Relaxed structures: P-4m2 InGaAs2(100) [zincblende (110)] on Pmc21 ScAlN2(110) [wurtzite (10-10)]

4 cells of InGaAs2(100) on 3 of ScAlN2(110), with [010] along [1-11]; the film is strained by +2.6% and −0.1% in the plane and −0.7% along its normal. The learned potential PET-MAD placed the film on the substrate, for up to three pairs of terminations. DFT then relaxed up to 6 Å on each side of the interface, with the rest of the substrate held and the rest of the film rigid, and the same atoms of each slab alone.

The interface (42 Al, 48 As, 24 Ga, 24 In, 84 N and 42 Sc atoms), relaxed in r2SCAN+rVV10:
264
Lattice="4.9339 6.7844 0 -9.8678 6.7844 0 0 0 57.6" pbc="T T F"
Sc -2.418 4.677 7.117
Sc 2.516 4.677 7.117
Sc -2.418 11.462 7.117
N -0.53 1.122 7.234
N -5.464 7.907 7.234
N -0.53 7.907 7.234
N -5.371 4.73 7.276
N -0.437 4.73 7.276
N -5.371 11.514 7.276
Al -7.2 8.007 7.598
Al -2.266 8.007 7.598
Al 2.668 8.007 7.598
N -7.933 6.409 8.05
N -2.999 6.409 8.05
N 1.935 6.409 8.05
Sc -0.011 2.88 8.107
Al -4.899 6.357 8.083
Al 0.035 6.357 8.083
Sc -4.944 9.665 8.107
Sc -0.011 9.665 8.107
Al -4.899 13.141 8.083
N -2.77 2.896 8.211
N -7.704 9.681 8.211
N -2.77 9.681 8.211
N -5.261 6.376 10.045
N -0.327 6.376 10.045
N 4.607 6.376 10.045
N -0.497 2.753 10.135
Al -2.368 2.873 10.129
Sc -7.413 6.293 10.077
Sc -2.479 6.293 10.077
Sc 2.455 6.294 10.077
N -5.431 9.538 10.135
N -0.497 9.538 10.135
Al -7.302 9.657 10.129
Al -2.368 9.657 10.129
N -7.898 8.082 10.939
N -2.964 8.082 10.939
N 1.97 8.082 10.939
Al 0.078 1.21 11.009
Al -4.856 7.995 11.009
Al 0.078 7.995 11.009
Sc -4.944 4.517 11.052
N -2.776 4.477 11.096
Sc -0.01 4.517 11.052
N 2.157 4.477 11.096
Sc -4.944 11.301 11.052
N -2.776 11.261 11.096
N -0.308 1.225 12.913
Sc -7.404 7.968 12.937
N -5.242 8.01 12.913
Sc -2.47 7.968 12.937
N -0.308 8.01 12.913
Sc 2.464 7.968 12.937
N -5.431 4.391 13.04
N -0.497 4.391 13.04
Al -2.375 4.495 12.982
Al 2.559 4.495 12.982
N -5.431 11.176 13.04
Al -2.375 11.279 12.982
N -2.964 2.951 13.849
N 1.97 2.951 13.849
N -2.964 9.735 13.849
Al 0.092 2.847 13.908
Al -4.842 9.631 13.908
Al 0.092 9.631 13.908
N -7.709 6.117 13.976
N -2.775 6.117 13.976
N 2.159 6.117 13.976
Sc -4.937 6.158 13.953
Sc -0.003 6.158 13.953
Sc -4.937 12.943 13.953
Sc -2.47 2.81 15.833
N -0.308 2.852 15.81
Sc -7.404 9.594 15.833
N -5.242 9.636 15.81
Sc -2.47 9.594 15.833
N -0.308 9.636 15.81
N -5.431 6.018 15.937
N -0.497 6.018 15.937
Al -7.309 6.121 15.878
Al -2.375 6.121 15.878
Al 2.559 6.121 15.878
N -5.431 12.802 15.937
N -2.964 4.577 16.746
N 1.97 4.577 16.746
N -2.964 11.361 16.746
Sc -0.003 1 16.849
Al -4.842 4.473 16.804
Al 0.092 4.473 16.804
Sc -4.937 7.785 16.849
Sc -0.003 7.785 16.849
Al -4.842 11.258 16.804
N -7.709 7.743 16.873
N -2.775 7.743 16.873
N 2.159 7.743 16.873
Sc -2.47 4.436 18.729
Sc 2.464 4.436 18.729
N -5.242 4.478 18.706
N -0.308 4.478 18.706
Sc -2.47 11.221 18.729
N -5.242 11.262 18.706
N -0.497 0.86 18.833
N -5.431 7.644 18.833
N -0.497 7.644 18.833
Al -7.309 7.748 18.775
Al -2.375 7.748 18.775
Al 2.559 7.748 18.775
N -7.898 6.203 19.642
N -2.964 6.203 19.642
N 1.97 6.203 19.642
Sc -0.003 2.627 19.745
Al -4.842 6.1 19.7
Al 0.092 6.1 19.7
Sc -4.937 9.411 19.745
Sc -0.003 9.411 19.745
Al -4.842 12.884 19.7
N -2.775 2.585 19.769
N -7.709 9.37 19.769
N -2.775 9.37 19.769
Sc -7.435 6.108 21.63
N -5.266 6.144 21.575
Sc -2.433 6.061 21.602
N -0.288 6.082 21.579
N -5.263 12.918 21.621
N -0.494 2.515 21.729
Al -2.373 2.62 21.658
Sc 2.439 6.059 21.669
Al -7.316 9.335 21.672
N -5.428 9.252 21.726
N -0.495 9.318 21.746
Al -2.379 9.383 21.662
Al 0.093 7.716 22.506
N -2.928 7.803 22.51
N 1.959 7.873 22.493
N -2.841 11.026 22.545
Al 0.064 0.973 22.631
N 2.139 4.13 22.632
Sc -4.909 4.361 22.579
Al -4.803 7.723 22.591
Sc -4.958 11.041 22.603
N -2.762 4.244 22.701
Sc -0.031 4.255 22.673
N -7.904 7.84 22.658
N -0.279 7.618 24.382
Al -2.442 11.188 24.418
N -0.456 1.066 24.501
Al 2.61 4.096 24.493
N -5.508 4.489 24.511
Sc -2.391 7.551 24.49
N -5.083 7.731 24.539
Sc 2.29 7.875 24.506
N -5.372 10.8 24.622
N -0.574 4.143 24.681
Al -2.481 4.23 24.673
Sc -7.391 7.686 24.654
Al -0.413 9.46 25.012
N 2.317 5.862 25.052
N -2.477 9.462 25.162
Al -4.394 9.363 25.33
N -8.139 5.864 25.35
Sc -5.339 12.752 25.437
Al 0.054 2.604 25.461
N -3.506 2.802 25.458
Sc 0.308 5.879 25.475
N 1.923 2.702 25.625
N -2.783 5.827 25.68
Sc -4.842 6.001 25.696
In 1.32 9.101 27.606
In -7.066 9.324 27.62
In -3.285 12.144 27.57
In -1.923 5.582 27.705
As -1.134 3.037 27.752
As -4.435 9.807 27.786
As -6.174 6.799 27.935
As 0.564 6.623 27.99
As 4.491 6.559 29.362
As -0.498 10.095 29.44
Ga -2.892 9.056 29.626
Ga 2.062 5.769 29.72
As -3.008 6.582 29.816
Ga -0.366 2.227 29.875
As 1.861 3.3 29.872
Ga -5.324 5.765 29.947
In 0.755 9.168 31.627
In -4.183 12.512 31.612
In -6.451 9.117 31.744
As -3.934 9.891 31.724
As -1.611 3.072 31.799
In -1.498 5.694 31.772
As 0.985 6.557 31.791
As -6.577 6.506 31.869
Ga -0.371 2.307 33.79
As 1.98 3.215 33.792
Ga -5.304 5.699 33.79
Ga 2.096 5.699 33.79
As -2.954 6.607 33.792
As 4.447 6.607 33.792
Ga -2.838 9.091 33.79
As -0.487 9.999 33.792
As -1.519 3.103 35.841
In -1.582 5.723 35.843
As -6.453 6.495 35.841
As 0.948 6.496 35.841
In -6.516 9.115 35.843
In 0.885 9.115 35.843
As -3.986 9.888 35.841
In -4.049 12.507 35.843
Ga -0.371 2.307 37.892
As 1.98 3.215 37.894
Ga -5.304 5.699 37.892
Ga 2.096 5.699 37.892
As -2.954 6.607 37.894
As 4.447 6.607 37.894
Ga -2.838 9.091 37.892
As -0.487 9.999 37.894
As -1.519 3.103 39.943
In -1.582 5.723 39.945
As -6.453 6.495 39.943
As 0.948 6.496 39.943
In -6.516 9.115 39.945
In 0.885 9.115 39.945
As -3.986 9.888 39.943
In -4.049 12.507 39.945
Ga -0.371 2.307 41.994
As 1.98 3.215 41.995
Ga -5.304 5.699 41.994
Ga 2.096 5.699 41.994
As -2.954 6.607 41.995
As 4.447 6.607 41.995
Ga -2.838 9.091 41.994
As -0.487 9.999 41.995
As -1.519 3.103 44.045
In -1.582 5.723 44.047
As -6.453 6.495 44.045
As 0.948 6.496 44.045
In -6.516 9.115 44.047
In 0.885 9.115 44.047
As -3.986 9.888 44.045
In -4.049 12.507 44.047
Ga -0.352 2.305 46.067
As 2.007 3.206 46.129
Ga -5.286 5.697 46.067
Ga 2.115 5.697 46.067
As -2.927 6.598 46.129
As 4.474 6.598 46.129
Ga -2.819 9.089 46.067
As -0.46 9.991 46.129
As -1.538 3.107 48.098
As -6.471 6.499 48.098
As 0.929 6.499 48.098
As -4.005 9.891 48.098
In -1.609 5.728 48.281
In -6.543 9.12 48.281
In 0.858 9.12 48.281
In -4.076 12.512 48.281
Ga -0.036 2.091 49.728
Ga -4.97 5.484 49.728
Ga 2.431 5.484 49.728
Ga -2.503 8.876 49.728
As 2.08 3.152 50.489
As -2.853 6.544 50.489
As 4.548 6.544 50.489
As -0.386 9.936 50.489

The strained slab of P-4m2 InGaAs2(100) [zincblende (110)] alone (48 As, 24 Ga and 24 In atoms), relaxed in r2SCAN+rVV10:
96
Lattice="4.9339 6.7844 0 -9.8678 6.7844 0 0 0 38.4" pbc="T T F"
As -1.357 2.967 7.69
As -6.291 6.359 7.69
As 1.11 6.36 7.69
As -3.824 9.752 7.69
In -1.247 5.474 8.314
In -6.181 8.866 8.314
In 1.22 8.866 8.314
In -3.714 12.259 8.313
Ga -0.39 2.316 9.861
As 1.969 3.218 9.891
Ga -5.324 5.708 9.861
Ga 2.077 5.708 9.861
As -2.965 6.61 9.891
As 4.436 6.611 9.891
Ga -2.857 9.101 9.861
As -0.498 10.003 9.891
As -1.506 3.086 11.961
In -1.583 5.716 11.975
As -6.44 6.478 11.962
As 0.961 6.478 11.961
In -6.517 9.108 11.975
In 0.884 9.108 11.975
As -3.973 9.871 11.961
In -4.05 12.501 11.974
Ga -0.371 2.312 14.017
As 1.979 3.22 14.018
Ga -5.305 5.704 14.017
Ga 2.096 5.704 14.017
As -2.955 6.612 14.018
As 4.446 6.612 14.018
Ga -2.838 9.096 14.017
As -0.487 10.004 14.018
As -1.519 3.108 16.067
In -1.582 5.728 16.069
As -6.453 6.5 16.067
As 0.948 6.501 16.067
In -6.516 9.12 16.069
In 0.885 9.12 16.069
As -3.986 9.893 16.067
In -4.049 12.512 16.069
Ga -0.371 2.312 18.118
As 1.979 3.22 18.12
Ga -5.305 5.704 18.118
Ga 2.096 5.704 18.118
As -2.955 6.612 18.12
As 4.446 6.612 18.12
Ga -2.838 9.096 18.118
As -0.487 10.004 18.12
As -1.519 3.108 20.169
In -1.582 5.728 20.171
As -6.453 6.5 20.169
As 0.948 6.501 20.169
In -6.516 9.12 20.171
In 0.885 9.12 20.171
As -3.986 9.893 20.169
In -4.049 12.512 20.171
Ga -0.371 2.312 22.22
As 1.979 3.22 22.222
Ga -5.305 5.704 22.22
Ga 2.096 5.704 22.22
As -2.955 6.612 22.222
As 4.446 6.612 22.222
Ga -2.838 9.096 22.22
As -0.487 10.004 22.222
As -1.519 3.108 24.271
In -1.582 5.728 24.273
As -6.453 6.5 24.271
As 0.948 6.501 24.271
In -6.516 9.12 24.273
In 0.885 9.12 24.273
As -3.986 9.893 24.271
In -4.049 12.512 24.273
Ga -0.353 2.31 26.294
Ga -5.287 5.702 26.294
Ga 2.114 5.702 26.294
Ga -2.82 9.094 26.294
As 2.007 3.211 26.356
As -2.927 6.603 26.356
As 4.474 6.603 26.356
As -0.46 9.996 26.356
As -1.538 3.112 28.324
As -6.472 6.504 28.324
As 0.929 6.504 28.324
As -4.005 9.896 28.324
In -1.61 5.733 28.507
In -6.543 9.125 28.507
In 0.857 9.125 28.507
In -4.077 12.517 28.507
Ga -0.036 2.096 29.954
Ga -4.97 5.489 29.954
Ga 2.43 5.489 29.954
Ga -2.503 8.881 29.954
As 2.08 3.157 30.715
As -2.854 6.549 30.715
As 4.547 6.549 30.715
As -0.387 9.941 30.715

The interface (42 Al, 48 As, 24 Ga, 24 In, 84 N and 42 Sc atoms), relaxed in r2SCAN+rVV10:
264
Lattice="4.9339 6.7844 0 -9.8678 6.7844 0 0 0 57.6" pbc="T T F"
Sc -2.418 4.677 7.19
Sc 2.516 4.677 7.19
Sc -2.418 11.462 7.19
N -0.53 1.122 7.307
N -5.371 4.73 7.349
N -0.437 4.73 7.349
N -5.464 7.907 7.307
N -0.53 7.907 7.307
N -5.371 11.514 7.349
Al -7.2 8.007 7.672
Al -2.266 8.007 7.672
Al 2.668 8.007 7.672
N -7.933 6.409 8.123
N -2.999 6.409 8.123
N 1.935 6.409 8.123
Sc -0.011 2.88 8.18
Al -4.899 6.357 8.156
Al 0.035 6.357 8.156
Sc -4.944 9.665 8.18
Sc -0.011 9.665 8.18
Al -4.899 13.141 8.156
N -2.77 2.896 8.285
N -7.704 9.681 8.285
N -2.77 9.681 8.285
N -5.261 6.376 10.119
N -0.327 6.376 10.119
N 4.607 6.376 10.119
N -0.497 2.753 10.208
Al -2.368 2.873 10.202
Sc -7.413 6.293 10.15
Sc -2.479 6.293 10.15
Sc 2.455 6.294 10.15
N -5.431 9.538 10.208
N -0.497 9.538 10.208
Al -7.302 9.657 10.202
Al -2.368 9.657 10.202
N -7.898 8.082 11.013
N -2.964 8.082 11.013
N 1.97 8.082 11.013
Al 0.078 1.21 11.082
Sc -4.944 4.517 11.125
Sc -0.01 4.517 11.125
Al -4.856 7.995 11.082
Al 0.078 7.995 11.082
Sc -4.944 11.301 11.125
N -2.776 4.477 11.17
N 2.157 4.477 11.17
N -2.776 11.261 11.17
N -0.308 1.225 12.987
Sc -7.404 7.968 13.01
N -5.242 8.01 12.987
Sc -2.47 7.968 13.01
N -0.308 8.01 12.987
Sc 2.464 7.968 13.01
N -5.431 4.391 13.114
N -0.497 4.391 13.114
Al -2.375 4.495 13.056
Al 2.559 4.495 13.056
N -5.431 11.176 13.114
Al -2.375 11.279 13.056
N -2.964 2.951 13.923
N 1.97 2.951 13.923
N -2.964 9.735 13.923
Al 0.092 2.847 13.981
N -7.709 6.117 14.05
N -2.775 6.117 14.05
N 2.159 6.117 14.05
Sc -4.937 6.158 14.026
Sc -0.003 6.158 14.026
Al -4.842 9.631 13.981
Al 0.092 9.631 13.981
Sc -4.937 12.943 14.026
Sc -2.47 2.81 15.907
N -0.308 2.852 15.883
Sc -7.404 9.594 15.907
N -5.242 9.636 15.883
Sc -2.47 9.594 15.907
N -0.308 9.636 15.883
N -5.431 6.018 16.01
N -0.497 6.018 16.01
Al -7.309 6.121 15.952
Al -2.375 6.121 15.952
Al 2.559 6.121 15.952
N -5.431 12.802 16.01
N -2.964 4.577 16.819
N 1.97 4.577 16.819
N -2.964 11.361 16.819
Sc -0.003 1 16.923
Al -4.842 4.473 16.877
Al 0.092 4.473 16.877
N -7.709 7.743 16.946
N -2.775 7.743 16.946
N 2.159 7.743 16.946
Sc -4.937 7.785 16.923
Sc -0.003 7.785 16.923
Al -4.842 11.258 16.877
Sc -2.47 4.436 18.803
Sc 2.464 4.436 18.803
N -5.242 4.478 18.779
N -0.308 4.478 18.779
Al -7.309 7.748 18.848
Al -2.375 7.748 18.848
Al 2.559 7.748 18.848
Sc -2.47 11.221 18.803
N -5.242 11.262 18.779
N -0.497 0.86 18.906
N -5.431 7.644 18.906
N -0.497 7.644 18.906
N -7.898 6.203 19.715
N -2.964 6.203 19.715
N 1.97 6.203 19.715
N -2.775 2.585 19.842
Sc -0.003 2.627 19.819
Al -4.842 6.1 19.774
Al 0.092 6.1 19.774
N -7.709 9.37 19.842
Sc -4.937 9.411 19.819
N -2.775 9.37 19.842
Sc -0.003 9.411 19.819
Al -4.842 12.884 19.774
Al -2.379 2.577 21.732
Sc -7.426 6.069 21.704
N -5.249 6.106 21.661
Sc -2.494 6.054 21.737
N -0.33 6.115 21.675
Sc 2.484 6.09 21.696
Al -7.301 9.358 21.749
Al -2.388 9.403 21.733
N -5.232 12.897 21.666
N -0.491 2.475 21.797
N -5.42 9.297 21.802
N -0.507 9.316 21.797
Al -4.832 7.732 22.627
Al 0.079 7.745 22.62
N -7.88 7.81 22.637
N 1.96 7.837 22.64
N -2.954 7.861 22.573
Al 0.108 0.934 22.676
N -2.844 4.14 22.709
N 2.186 4.235 22.675
Sc -4.986 4.3 22.711
Sc 0.042 4.253 22.658
Sc -4.958 11.079 22.722
N -2.797 11.007 22.794
N -5.176 7.709 24.506
N -0.323 7.833 24.521
N -0.358 0.915 24.569
N -0.48 4.067 24.612
Al -2.338 4.194 24.575
Al 2.554 4.192 24.583
Sc -2.492 7.83 24.572
Sc 2.424 7.768 24.632
N -5.522 4.247 24.748
Sc -7.367 7.63 24.67
N -5.431 11.025 24.716
Al -2.48 11.088 24.727
N -2.615 5.917 25.18
N -7.789 9.41 25.344
Al 0.086 9.448 25.27
Al 0.268 2.56 25.398
N 2.076 5.854 25.421
Sc -0.194 5.926 25.485
Al -5.003 9.364 25.463
Sc -4.618 5.948 25.557
N -3.082 2.788 25.68
N -7.966 5.83 25.737
N -3.05 9.541 25.694
Sc -5.124 12.76 25.762
As 2.152 6.371 27.326
Ga -2.561 2.189 27.487
Ga -7.425 5.463 27.595
As -2.929 9.795 27.606
As -0.306 2.951 27.758
Ga -5.407 8.931 27.842
Ga -0.661 5.441 27.978
As -5.248 6.447 28.014
In -1.432 8.699 29.546
As -3.841 2.643 29.619
In 3.447 5.354 29.62
As -8.826 6.1 29.622
In 0.925 1.906 29.766
In -4.01 5.237 29.898
As -6.472 9.569 29.898
As -1.546 6.143 30.063
As 2.102 6.267 31.717
As -2.815 9.629 31.669
Ga -2.754 1.956 31.767
As -0.414 2.844 31.805
Ga -7.73 5.322 31.758
Ga -5.173 8.744 31.814
Ga -0.207 5.31 31.891
As -5.399 6.252 31.852
In 0.969 1.97 33.839
As -3.901 2.742 33.837
In -3.965 5.362 33.839
In 3.436 5.362 33.839
As -8.835 6.135 33.837
As -1.434 6.135 33.837
In -1.498 8.754 33.839
As -6.368 9.527 33.837
Ga -2.753 1.946 35.888
As -0.403 2.854 35.89
Ga -7.687 5.338 35.888
Ga -0.286 5.338 35.888
As -5.337 6.246 35.89
As 2.064 6.246 35.89
Ga -5.22 8.73 35.888
As -2.87 9.638 35.89
In 0.969 1.97 37.941
As -3.901 2.742 37.939
In -3.965 5.362 37.941
In 3.436 5.362 37.941
As -8.835 6.135 37.939
As -1.434 6.135 37.939
In -1.498 8.754 37.941
As -6.368 9.527 37.939
Ga -2.753 1.946 39.99
As -0.403 2.854 39.991
Ga -7.687 5.338 39.99
Ga -0.286 5.338 39.99
As -5.337 6.246 39.991
As 2.064 6.246 39.991
Ga -5.22 8.73 39.99
As -2.87 9.638 39.991
In 0.969 1.97 42.043
As -3.901 2.742 42.041
In -3.965 5.362 42.043
In 3.436 5.362 42.043
As -8.835 6.135 42.041
As -1.434 6.135 42.041
In -1.498 8.754 42.043
As -6.368 9.527 42.041
Ga -2.753 1.946 44.092
As -0.403 2.854 44.093
Ga -7.687 5.338 44.092
Ga -0.286 5.338 44.092
As -5.337 6.246 44.093
As 2.064 6.246 44.093
Ga -5.22 8.73 44.092
As -2.87 9.638 44.093
In 0.975 1.957 46.128
In -3.959 5.349 46.128
In 3.442 5.349 46.128
In -1.492 8.741 46.128
As -3.882 2.719 46.151
As -8.816 6.111 46.151
As -1.415 6.111 46.151
As -6.349 9.503 46.151
As -0.409 2.852 48.211
As -5.343 6.244 48.211
As 2.058 6.244 48.211
As -2.876 9.636 48.211
Ga -2.762 1.941 48.251
Ga -7.696 5.333 48.251
Ga -0.296 5.333 48.251
Ga -5.229 8.725 48.251
In -3.619 5.111 49.79
In -8.553 8.503 49.79
In -1.152 8.503 49.79
In -6.086 11.895 49.79
As -3.729 2.602 50.425
As -8.663 5.994 50.425
As -1.262 5.994 50.425
As -6.196 9.386 50.425

The strained slab of P-4m2 InGaAs2(100) [zincblende (110)] alone (48 As, 24 Ga and 24 In atoms), relaxed in r2SCAN+rVV10:
96
Lattice="4.9339 6.7844 0 -9.8678 6.7844 0 0 0 38.4" pbc="T T F"
As -0.314 2.83 7.684
As -5.248 6.221 7.683
As 2.151 6.223 7.685
As -2.784 9.616 7.686
Ga -2.427 1.763 8.455
Ga -7.361 5.155 8.455
Ga 0.039 5.154 8.454
Ga -4.896 8.545 8.454
In 0.933 2.021 9.893
In -4.001 5.412 9.892
In 3.399 5.413 9.893
In -1.535 8.806 9.893
As -3.935 2.792 10.076
As -8.869 6.184 10.076
As -1.468 6.185 10.075
As -6.402 9.577 10.076
As -0.389 2.89 12.037
As -5.322 6.282 12.037
As 2.077 6.282 12.037
As -2.856 9.675 12.038
Ga -2.746 1.988 12.109
Ga -7.68 5.381 12.109
Ga -0.28 5.381 12.109
Ga -5.214 8.773 12.109
In 0.957 2.014 14.129
As -3.913 2.787 14.126
In -3.977 5.406 14.129
In 3.424 5.406 14.129
As -8.847 6.179 14.126
As -1.447 6.179 14.126
In -1.51 8.798 14.129
As -6.38 9.571 14.126
Ga -2.765 1.99 16.177
As -0.415 2.898 16.179
Ga -7.699 5.382 16.177
Ga -0.298 5.382 16.177
As -5.349 6.29 16.179
As 2.052 6.29 16.179
Ga -5.232 8.774 16.177
As -2.882 9.682 16.179
In 0.957 2.014 18.23
As -3.913 2.787 18.228
In -3.977 5.406 18.23
In 3.424 5.406 18.23
As -8.847 6.179 18.228
As -1.447 6.179 18.228
In -1.51 8.798 18.23
As -6.38 9.571 18.228
Ga -2.765 1.99 20.279
As -0.415 2.898 20.281
Ga -7.699 5.382 20.279
Ga -0.298 5.382 20.279
As -5.349 6.29 20.281
As 2.052 6.29 20.281
Ga -5.232 8.774 20.279
As -2.882 9.682 20.281
In 0.957 2.014 22.332
As -3.913 2.787 22.33
In -3.977 5.406 22.332
In 3.424 5.406 22.332
As -8.847 6.179 22.33
As -1.447 6.179 22.33
In -1.51 8.798 22.332
As -6.38 9.571 22.33
Ga -2.765 1.99 24.381
As -0.415 2.898 24.383
Ga -7.699 5.382 24.381
Ga -0.298 5.382 24.381
As -5.349 6.29 24.383
As 2.052 6.29 24.383
Ga -5.232 8.774 24.381
As -2.882 9.682 24.383
In 0.962 2.001 26.418
As -3.894 2.763 26.44
In -3.971 5.393 26.418
In 3.429 5.393 26.418
As -8.828 6.155 26.44
As -1.427 6.155 26.44
In -1.505 8.785 26.418
As -6.361 9.547 26.44
Ga -2.775 1.985 28.54
As -0.422 2.896 28.5
Ga -7.708 5.377 28.54
Ga -0.308 5.377 28.54
As -5.355 6.288 28.5
As 2.046 6.288 28.5
Ga -5.241 8.769 28.54
As -2.888 9.681 28.5
In -3.631 5.155 30.079
In -8.565 8.547 30.079
In -1.164 8.547 30.079
In -6.098 11.94 30.079
As -3.741 2.646 30.714
As -8.675 6.038 30.714
As -1.274 6.038 30.714
As -6.208 9.431 30.714
